Relaxed structures from a DFT study of interstitial F at the Σ3 (112)[1-10] symmetric tilt grain boundary in CsCl-type NiAl

They can include metastable forms and reference structures, such as a clean host or a free molecule. Learned potentials proposed many of the starting structures, and made any amorphous part.

A slab (Al88FNi88), relaxed in r2SCAN with the first 24 atoms held:
177
Lattice="8.0999 4.9602 0 -8.0999 4.9602 0 0 0 37.57" pbc="T T F"
Al -3.037 2.486 18.064
Al 1.013 2.486 18.064
Ni -7.087 4.933 18.107
Ni -3.037 4.933 18.107
Ni 1.013 4.933 18.107
Ni 5.063 4.933 18.107
Al -3.037 7.446 18.064
Al 1.013 7.446 18.064
Al -1.012 0.849 19.371
Ni -5.062 3.335 19.375
Ni -1.012 3.335 19.375
Ni 3.038 3.335 19.375
Al -5.062 5.809 19.371
Al -1.012 5.809 19.371
Al 3.038 5.809 19.371
Ni -1.012 8.295 19.375
Ni -7.087 4.955 20.629
Ni -3.037 4.955 20.629
Ni 1.013 4.955 20.629
Ni 5.063 4.955 20.629
Al -3.037 2.508 20.678
Al 1.013 2.507 20.678
Al -3.037 7.468 20.678
Al 1.013 7.468 20.678
Al -3.039 4.104 6.503
Al 1.011 4.104 6.503
Al 5.061 4.104 6.503
Al 1.011 9.064 6.503
Ni 1.011 1.575 6.651
Ni -3.039 6.535 6.651
Ni 1.011 6.535 6.651
Ni 5.061 6.535 6.651
Al -1.014 2.481 7.501
Al 3.037 2.481 7.501
Al -1.014 7.441 7.501
Al 3.036 7.441 7.501
Ni -5.064 4.983 7.604
Ni -1.014 4.983 7.604
Ni 3.036 4.983 7.604
Ni 7.086 4.983 7.604
Al 1.012 0.808 8.84
Ni -3.038 3.288 8.805
Ni 1.012 3.288 8.805
Ni 5.062 3.288 8.805
Al -3.038 5.768 8.84
Al 1.012 5.768 8.84
Al 5.062 5.768 8.84
Ni 1.012 8.248 8.805
Ni -1.013 1.683 9.946
Al -5.063 4.147 9.935
Al -1.013 4.147 9.935
Al 3.037 4.147 9.935
Ni -5.062 6.644 9.946
Ni -1.013 6.644 9.946
Ni 3.038 6.644 9.946
Al -1.013 9.107 9.935
Al -3.037 2.473 11.135
Al 1.012 2.473 11.135
Ni -7.087 4.944 11.144
Ni -3.037 4.944 11.144
Ni 1.013 4.944 11.144
Ni 5.063 4.944 11.144
Al -3.037 7.433 11.135
Al 1.012 7.433 11.135
Al -1.012 0.83 12.292
Ni -5.062 3.303 12.279
Ni -1.012 3.303 12.279
Ni 3.038 3.303 12.279
Al -5.062 5.79 12.292
Al -1.012 5.79 12.292
Al 3.038 5.79 12.292
Ni -1.012 8.264 12.279
Ni 1.013 1.666 13.48
Al -3.037 4.14 13.465
Al 1.013 4.14 13.465
Al 5.063 4.14 13.465
Ni -3.037 6.626 13.48
Ni 1.013 6.626 13.48
Ni 5.063 6.626 13.48
Al 1.013 9.101 13.465
Al -1.012 2.484 14.644
Al 3.038 2.484 14.644
Ni -5.062 4.968 14.628
Ni -1.012 4.968 14.627
Ni 3.038 4.968 14.628
Ni 7.088 4.968 14.628
Al -1.012 7.444 14.644
Al 3.038 7.444 14.644
Al 1.013 0.831 15.806
Ni -3.037 3.327 15.789
Ni 1.014 3.327 15.789
Ni 5.063 3.327 15.789
Al -3.037 5.791 15.806
Al 1.013 5.791 15.806
Al 5.063 5.791 15.806
Ni 1.013 8.287 15.789
Ni -1.012 1.652 17.018
Al -5.062 4.141 16.985
Al -1.012 4.141 16.985
Al 3.038 4.141 16.985
Ni -5.062 6.612 17.018
Ni -1.012 6.612 17.017
Ni 3.038 6.612 17.019
Al -1.012 9.101 16.985
Ni -1.012 1.672 21.723
Ni -5.061 6.626 21.723
Ni -1.012 6.632 21.722
Ni 3.038 6.626 21.722
Al -5.062 4.158 21.755
Al -1.012 4.163 21.761
Al 3.038 4.158 21.755
Al -1.012 9.122 21.756
Al 1.012 0.851 22.931
Al -3.035 5.81 22.935
Al 1.011 5.81 22.935
Al 5.064 5.811 22.932
Ni -3.037 3.348 22.955
Ni 1.014 3.348 22.955
Ni 5.066 3.346 22.957
Ni 1.011 8.306 22.957
Al -1.012 2.509 24.094
Al 3.04 2.499 24.086
Ni -5.064 4.985 24.101
Ni -1.012 4.996 24.118
Ni 3.041 4.985 24.101
Ni 7.088 4.997 24.1
Al -1.012 7.466 24.096
Al 3.036 7.459 24.086
Ni 1.012 1.686 25.268
Al -3.037 4.165 25.283
Al 1.013 4.165 25.283
Al 5.068 4.166 25.286
Ni -3.033 6.647 25.277
Ni 1.009 6.647 25.276
Ni 5.063 6.646 25.268
Al 1.008 9.126 25.286
Al -1.012 0.853 26.427
Ni -5.067 3.304 26.421
Ni -1.012 3.325 26.448
Ni 3.043 3.304 26.421
Al -5.066 5.801 26.426
Al 3.042 5.801 26.426
Ni -1.012 8.271 26.45
Al -1.012 5.817 26.466
Al -3.036 2.52 27.628
Al 1.011 2.52 27.628
Ni -7.093 5.009 27.627
Ni -3.046 5.01 27.608
Ni 1.022 5.011 27.608
Ni 5.069 5.008 27.627
Al -3.033 7.473 27.638
Al 1.008 7.473 27.638
Al -5.072 4.137 28.723
Al 3.047 4.137 28.723
Ni -5.072 6.618 28.746
Ni 3.047 6.619 28.746
Al -1.012 9.124 28.728
Ni -1.012 1.679 28.755
Al -1.013 4.162 28.755
Ni -1.013 6.663 28.883
Ni -3.058 3.347 29.96
Ni 1.031 3.347 29.96
Ni 5.085 3.355 29.97
Al -3.045 5.802 30.013
Al 1.019 5.801 30.013
Ni 0.988 8.315 29.97
Al 1.024 0.857 30.063
Al 5.051 5.818 30.063
Ni -5.054 4.908 30.909
Ni 3.028 4.908 30.909
Ni 7.087 4.964 30.9
Ni -1.014 4.864 30.957
Al -1.014 2.495 31.058
Al 3.064 2.477 31.055
Al 3.01 7.437 31.055
Al -1.013 7.541 31.185
F -1.012 6.489 32.534
